Relaxed point defects in Ba7Al4Sb9 (Pmmn)

Each is one defect in a periodic cell, named by the atoms that it adds and removes. Nearby atoms may have rearranged, and its site needn't be the most stable one. Unless it was free, the lattice is the bulk crystal's, which may come from another functional.

One Al vacancy (Al15Ba28Sb36), relaxed in r2SCAN+rVV10:
79
Lattice="-10.8545 0 7.1777 -21.709 0 0 0 -18.1373 0" pbc="T T T"
Ba -18.993 -8.434 0.289
Ba -8.172 -8.38 0.338
Sb -22.153 -6.919 0.331
Sb -15.843 -6.923 0.342
Sb -11.324 -6.911 0.322
Sb -4.983 -6.933 0.347
Sb -11.324 -2.158 0.322
Sb -22.153 -2.15 0.331
Sb -15.843 -2.146 0.342
Sb -4.983 -2.136 0.347
Ba -8.172 -0.688 0.338
Ba -18.993 -0.634 0.289
Al -20.951 -4.534 0.438
Al -17.041 -4.534 0.448
Al -10.114 -4.534 0.403
Al -6.17 -4.534 0.423
Ba -7.907 -13.603 0.536
Ba -18.964 -13.603 0.655
Sb -2.931 -13.603 1.342
Sb -13.533 -13.603 1.559
Al -24.418 -6.854 1.849
Al -24.418 -2.215 1.849
Al -13.579 -6.84 1.856
Al -13.579 -2.228 1.856
Sb -8.149 -4.534 2.328
Sb -18.992 -4.534 2.395
Ba -5.185 -15.874 3.188
Ba -21.935 -15.837 3.247
Ba -21.935 -11.369 3.247
Ba -5.185 -11.332 3.188
Sb -24.427 -4.534 3.216
Sb -13.582 -4.534 3.229
Ba -16.016 -15.826 3.285
Ba -11.098 -15.804 3.272
Ba -16.016 -11.38 3.285
Ba -11.098 -11.402 3.272
Sb -13.545 -8.922 3.438
Sb -13.545 -0.147 3.438
Sb -24.408 -8.918 3.456
Sb -24.408 -0.15 3.456
Sb -19.028 -17.98 3.678
Sb -8.149 -17.986 3.747
Sb -19.028 -9.226 3.678
Sb -8.149 -9.22 3.747
Sb -8.129 -13.603 3.883
Ba -27.385 -6.803 3.931
Ba -21.468 -6.798 3.918
Ba -10.618 -6.803 3.928
Ba -27.385 -2.266 3.931
Ba -21.468 -2.271 3.918
Ba -10.618 -2.266 3.928
Sb -18.979 -13.603 3.969
Ba -16.523 -6.853 3.953
Ba -16.523 -2.216 3.953
Sb -24.377 -13.603 4.69
Sb -13.726 -13.603 5.005
Al -18.977 -15.948 5.335
Al -8.118 -15.878 5.306
Al -18.977 -11.258 5.335
Al -8.118 -11.328 5.306
Sb -29.848 -4.534 5.698
Sb -18.989 -4.534 5.67
Ba -24.443 -4.534 6.527
Ba -13.573 -4.534 6.541
Al -26.262 -13.603 6.72
Al -22.502 -13.603 6.743
Ba -13.561 -17.396 6.849
Sb -16.726 -16.187 6.772
Sb -27.55 -15.964 6.818
Al -11.676 -13.603 6.769
Sb -27.55 -11.242 6.818
Sb -16.726 -11.019 6.772
Ba -13.561 -9.81 6.849
Ba -24.395 -17.437 6.875
Sb -21.222 -15.95 6.882
Sb -10.381 -15.97 6.851
Sb -21.222 -11.256 6.882
Sb -10.381 -11.236 6.851
Ba -24.395 -9.769 6.875
